Relaxed crystal structures

Ge3SiTe5 (I4/mcm), relaxed in r2SCAN+rVV10:
{"group": "I4/mcm", "cell": {"a": 8.212, "c": 13.962}, "sites": [["Ge", "4a", 0, 0, 0.25], ["Ge", "8h", 0.2107, 0.7107, 0], ["Si", "4d", 0, 0.5, 0], ["Te", "4c", 0, 0, 0], ["Te", "16l", 0.1564, 0.6564, 0.3485]]}

Ge3SiTe5 (R-3m), relaxed in r2SCAN+rVV10:
{"group": "R-3m", "cell": {"a": 8.429, "c": 50.8}, "sites": [["Ge", "3a", 0, 0, 0], ["Ge", "6c", 0, 0, 0.1382], ["Ge", "9e", 0.5, 0, 0], ["Ge", "18h", 0.16, 0.84, 0.4646], ["Si", "6c", 0, 0, 0.282], ["Si", "6c", 0, 0, 0.4138], ["Te", "3b", 0, 0, 0.5], ["Te", "6c", 0, 0, 0.2325], ["Te", "6c", 0, 0, 0.365], ["Te", "9d", 0.5, 0, 0.5], ["Te", "18h", 0.163, 0.837, 0.5683], ["Te", "18h", 0.1649, 0.8351, 0.7002]]}

Ge3SiTe5 (P3m1), relaxed in r2SCAN+rVV10:
{"group": "P3m1", "cell": {"a": 4.011, "c": 17.711}, "sites": [["Te", "1a", 0, 0, 0], ["Si", "1b", "1/3", "2/3", 0.0842], ["Te", "1c", "2/3", "1/3", 0.1741], ["Ge", "1a", 0, 0, 0.2929], ["Te", "1b", "1/3", "2/3", 0.3798], ["Ge", "1c", "2/3", "1/3", 0.5087], ["Te", "1a", 0, 0, 0.5938], ["Ge", "1b", "1/3", "2/3", 0.7277], ["Te", "1c", "2/3", "1/3", 0.8111]]}

SiTe2 (P21/c), no spin, relaxed in r2SCAN+rVV10:
{"group": "P2_1/c", "cell": {"a": 6.696, "b": 9.221, "c": 6.616, "beta": 81.65}, "sites": [["Si", "4e", 0.8781, 0.1346, 0.1179], ["Te", "4e", 0.252, 0.1063, -0.0048], ["Te", "4e", 0.2539, 0.632, 0.0058]]}

SiTe2 (Cmmm), no spin, relaxed in r2SCAN+rVV10:
{"group": "Cmmm", "cell": {"a": 8.671, "b": 11.582, "c": 3.901}, "sites": [["Si", "4i", 0, 0.1394, 0], ["Te", "4g", 0.2223, 0, 0], ["Te", "4j", 0, 0.2811, 0.5]]}

Ge3SiTe5 (Pc), relaxed in r2SCAN+rVV10:
{"group": "Pc", "cell": {"a": 36.245, "b": 8.292, "c": 7.054, "beta": 94.23}, "sites": [["Si", "2a", 0.9771, 0.8912, 0.086], ["Si", "2a", 0.0276, 0.6103, 0.9226], ["Te", "2a", 0.047, 0.871, 0.0854], ["Te", "2a", 0.958, 0.6288, 0.9234], ["Te", "2a", 0.0542, 0.3663, 0.0999], ["Te", "2a", 0.9511, 0.1358, 0.9084], ["Si", "2a", 0.1675, 0.8893, 0.4903], ["Si", "2a", 0.2176, 0.6153, 0.31], ["Te", "2a", 0.2386, 0.8771, 0.4695], ["Te", "2a", 0.148, 0.6272, 0.3281], ["Te", "2a", 0.2455, 0.3651, 0.4827], ["Te", "2a", 0.1416, 0.1351, 0.3137], ["Ge", "2a", 0.3072, 0.3775, 0.1698], ["Ge", "2a", 0.3103, 0.8758, 0.1797], ["Ge", "2a", 0.412, 0.3743, 0.5436], ["Ge", "2a", 0.4116, 0.876, 0.5453], ["Ge", "2a", 0.5142, 0.3753, 0.9116], ["Ge", "2a", 0.5142, 0.8748, 0.9111], ["Ge", "2a", 0.6166, 0.375, 0.2784], ["Ge", "2a", 0.6165, 0.875, 0.2783], ["Ge", "2a", 0.7193, 0.3751, 0.646], ["Ge", "2a", 0.7192, 0.8751, 0.6461], ["Ge", "2a", 0.8225, 0.3749, 0.0159], ["Ge", "2a", 0.8228, 0.8755, 0.0165], ["Te", "2a", 0.3492, 0.3776, 0.8533], ["Te", "2a", 0.3502, 0.8721, 0.8598], ["Te", "2a", 0.4523, 0.3745, 0.2249], ["Te", "2a", 0.4522, 0.8754, 0.2258], ["Te", "2a", 0.5545, 0.3749, 0.5925], ["Te", "2a", 0.5545, 0.875, 0.5922], ["Te", "2a", 0.6568, 0.3749, 0.9594], ["Te", "2a", 0.6568, 0.875, 0.9593], ["Te", "2a", 0.7594, 0.3748, 0.3266], ["Te", "2a", 0.7593, 0.8749, 0.327], ["Te", "2a", 0.8625, 0.3758, 0.6954], ["Te", "2a", 0.8625, 0.873, 0.6974]]}

Ge3SiTe5 (P21/c), relaxed in r2SCAN+rVV10:
{"group": "P2_1/c", "cell": {"a": 38.475, "b": 8.082, "c": 6.94, "beta": 93.27}, "sites": [["Si", "4e", 0.067, 0.1397, 0.2963], ["Si", "4e", 0.1154, 0.8583, 0.1214], ["Te", "4e", 0.1328, 0.1237, 0.2922], ["Te", "4e", 0.0497, 0.8741, 0.1266], ["Te", "4e", 0.1405, 0.6078, 0.2956], ["Te", "4e", 0.0417, 0.3897, 0.1229], ["Te", "4e", 0.226, 0.1264, 1.0037], ["Te", "4e", 0.2259, 0.6232, 1.0017], ["Ge", "4e", 0.2645, 0.1243, 0.6809], ["Ge", "4e", 0.2641, 0.6253, 0.6808], ["Ge", "4e", 0.312, 0.1251, 0.3621], ["Ge", "4e", 0.312, 0.6249, 0.3616], ["Te", "4e", 0.3503, 0.125, 0.0402], ["Te", "4e", 0.3504, 0.625, 0.04], ["Te", "4e", 0.4378, 0.125, 0.7315], ["Te", "4e", 0.4378, 0.625, 0.7315], ["Ge", "4e", 0.4762, 0.125, 0.4098], ["Ge", "4e", 0.4762, 0.625, 0.4098]]}

Ge3SiTe5 (Cm), relaxed in r2SCAN+rVV10:
{"group": "Cm", "cell": {"a": 15.115, "b": 4.072, "c": 10.193, "beta": 119.55}, "sites": [["Si", "2a", 0.093, 0, 0.023], ["Ge", "2a", 0.9209, 0, 0.9685], ["Ge", "2a", 0.0853, 0.5, 0.3926], ["Ge", "2a", 0.9121, 0.5, 0.5967], ["Te", "2a", 0.0009, 0, 0.4919], ["Te", "2a", 0.1069, 0.5, 0.8717], ["Te", "2a", 0.896, 0.5, 0.1169], ["Te", "2a", 0.1958, 0, 0.2972], ["Te", "2a", 0.8061, 0, 0.6825]]}

Ge3SiTe5 (P31m), relaxed in r2SCAN+rVV10:
{"group": "P31m", "cell": {"a": 6.887, "c": 37.58}, "sites": [["Ge", "1a", 0, 0, 0], ["Ge", "1a", 0, 0, 0.4053], ["Ge", "2b", "1/3", "2/3", 0.0002], ["Ge", "2b", "1/3", "2/3", 0.1776], ["Ge", "2b", "1/3", "2/3", 0.4055], ["Ge", "2b", "1/3", "2/3", 0.5831], ["Ge", "2b", "1/3", "2/3", 0.7719], ["Ge", "3c", 0.3332, 0, 0.3558], ["Ge", "3c", 0.6668, 0, 0.9505], ["Si", "1a", 0, 0, 0.1465], ["Si", "1a", 0, 0, 0.208], ["Si", "1a", 0, 0, 0.5511], ["Si", "1a", 0, 0, 0.6126], ["Si", "1a", 0, 0, 0.7419], ["Si", "1a", 0, 0, 0.8034], ["Te", "3c", 0.3324, 0, 0.0399], ["Te", "3c", 0.3329, 0, 0.9107], ["Te", "3c", 0.3484, 0, 0.2276], ["Te", "3c", 0.3484, 0, 0.7222], ["Te", "3c", 0.3496, 0, 0.5323], ["Te", "3c", 0.6511, 0, 0.1273], ["Te", "3c", 0.6507, 0, 0.8224], ["Te", "3c", 0.6519, 0, 0.6326], ["Te", "3c", 0.6671, 0, 0.316], ["Te", "3c", 0.6678, 0, 0.4452]]}

GeSiTe3 (P-31m), no spin, relaxed in r2SCAN+rVV10:
{"group": "P-31m", "cell": {"a": 6.88, "c": 7.074}, "sites": [["Ge", "2c", "1/3", "2/3", 0], ["Si", "2e", 0, 0, 0.1633], ["Te", "6k", 0.3491, 0, 0.2659]]}

Ge3SiTe5 (P-3), relaxed in r2SCAN+rVV10:
{"group": "P-3", "cell": {"a": 6.882, "c": 37.712}, "sites": [["Si", "2c", 0, 0, 0.0307], ["Ge", "2d", "1/3", "2/3", 0], ["Te", "6g", 0.6514, 0, 0.05], ["Te", "2c", 0, 0, 0.1386], ["Te", "2d", "1/3", "2/3", 0.1386], ["Te", "2d", "2/3", "1/3", 0.1387], ["Ge", "6g", 0.3337, -0.0002, 0.1782], ["Ge", "6g", 0.6672, 0.0004, 0.2278], ["Te", "2c", 0, 0, 0.2674], ["Te", "2d", "1/3", "2/3", 0.2675], ["Te", "2d", "2/3", "1/3", 0.2674], ["Te", "6g", 0.6822, 0.6666, 0.3559], ["Te", "6g", 0.9837, 0.6662, 0.4558], ["Si", "2d", "1/3", "2/3", 0.3751], ["Si", "2d", "1/3", "2/3", 0.4364], ["Ge", "2c", 0, 0, 0.4061], ["Ge", "2d", "2/3", "1/3", 0.4062]]}

Ge3SiTe5 (P21/c), relaxed in r2SCAN:
{"group": "P2_1/c", "cell": {"a": 40.431, "b": 8.123, "c": 6.977, "beta": 92.57}, "sites": [["Si", "4e", 0.0674, 0.1395, 0.3017], ["Si", "4e", 0.1147, 0.8587, 0.1363], ["Te", "4e", 0.1299, 0.1258, 0.3013], ["Te", "4e", 0.0522, 0.8721, 0.1382], ["Te", "4e", 0.1395, 0.6139, 0.312], ["Te", "4e", 0.0424, 0.384, 0.1264], ["Te", "4e", 0.2284, 0.1257, 0.0206], ["Te", "4e", 0.2284, 0.6238, 0.0197], ["Ge", "4e", 0.2649, 0.1247, 0.696], ["Ge", "4e", 0.2647, 0.6252, 0.6963], ["Ge", "4e", 0.3112, 0.125, 0.3726], ["Ge", "4e", 0.3112, 0.625, 0.3724], ["Te", "4e", 0.3476, 0.1251, 0.0486], ["Te", "4e", 0.3477, 0.625, 0.0484], ["Te", "4e", 0.4404, 0.125, 0.7359], ["Te", "4e", 0.4404, 0.625, 0.7359], ["Ge", "4e", 0.4768, 0.125, 0.412], ["Ge", "4e", 0.4768, 0.625, 0.412]]}

Ge3SiTe5 (P-3), relaxed in r2SCAN:
{"group": "P-3", "cell": {"a": 6.923, "c": 38.778}, "sites": [["Si", "2c", 0, 0, 0.0299], ["Ge", "2d", "1/3", "2/3", 0], ["Te", "6g", 0.6529, -0.0001, 0.0486], ["Te", "2c", 0, 0, 0.1398], ["Te", "2d", "1/3", "2/3", 0.1398], ["Te", "2d", "2/3", "1/3", 0.1398], ["Ge", "6g", 0.3337, -0.0001, 0.1782], ["Ge", "6g", 0.6671, 0.0003, 0.2273], ["Te", "2c", 0, 0, 0.2657], ["Te", "2d", "1/3", "2/3", 0.2657], ["Te", "2d", "2/3", "1/3", 0.2657], ["Te", "6g", 0.6807, 0.6667, 0.3572], ["Te", "6g", 0.9857, 0.6666, 0.4542], ["Si", "2d", "1/3", "2/3", 0.3757], ["Si", "2d", "1/3", "2/3", 0.4354], ["Ge", "2c", 0, 0, 0.4059], ["Ge", "2d", "2/3", "1/3", 0.4061]]}

Ge3SiTe5 (P21/c), relaxed in r2SCAN+rVV10:
{"group": "P2_1/c", "cell": {"a": 38.317, "b": 8.163, "c": 7.029, "beta": 90.64}, "sites": [["Ge", "4e", 0.0239, 0.1247, 0.0837], ["Ge", "4e", 0.0241, 0.625, 0.085], ["Ge", "4e", 0.1752, 0.6312, 0.7614], ["Ge", "4e", 0.2028, 0.1432, 0.7557], ["Ge", "4e", 0.3719, 0.131, 0.7564], ["Ge", "4e", 0.3999, 0.6433, 0.7521], ["Si", "4e", 0.2369, 0.6296, 0.7453], ["Si", "4e", 0.4336, 0.1301, 0.7415], ["Te", "4e", 0.0621, 0.1257, 0.752], ["Te", "4e", 0.0621, 0.6241, 0.754], ["Te", "4e", 0.1474, 0.6113, 0.4214], ["Te", "4e", 0.1547, 0.1355, 0.4184], ["Te", "4e", 0.2536, 0.1316, 0.094], ["Te", "4e", 0.2613, 0.6169, 0.0837], ["Te", "4e", 0.344, 0.1121, 0.4163], ["Te", "4e", 0.3518, 0.6355, 0.4158], ["Te", "4e", 0.4504, 0.6316, 0.0918], ["Te", "4e", 0.4582, 0.1175, 0.0791]]}

Ge3SiTe5 (P21/c), relaxed in r2SCAN:
{"group": "P2_1/c", "cell": {"a": 40.152, "b": 8.208, "c": 7.08, "beta": 90.91}, "sites": [["Ge", "4e", 0.0235, 0.1249, 0.0849], ["Ge", "4e", 0.0236, 0.6251, 0.0856], ["Ge", "4e", 0.1755, 0.6321, 0.7652], ["Ge", "4e", 0.2023, 0.1448, 0.7587], ["Ge", "4e", 0.3729, 0.1322, 0.7591], ["Ge", "4e", 0.3999, 0.6449, 0.7531], ["Si", "4e", 0.2346, 0.6305, 0.7474], ["Si", "4e", 0.432, 0.1309, 0.7419], ["Te", "4e", 0.0597, 0.1253, 0.7545], ["Te", "4e", 0.0597, 0.6243, 0.7555], ["Te", "4e", 0.1482, 0.6161, 0.4285], ["Te", "4e", 0.1567, 0.1364, 0.418], ["Te", "4e", 0.2502, 0.1326, 0.103], ["Te", "4e", 0.259, 0.6229, 0.0813], ["Te", "4e", 0.3454, 0.1168, 0.4229], ["Te", "4e", 0.3543, 0.6363, 0.4128], ["Te", "4e", 0.4476, 0.6326, 0.0982], ["Te", "4e", 0.4566, 0.1232, 0.0753]]}
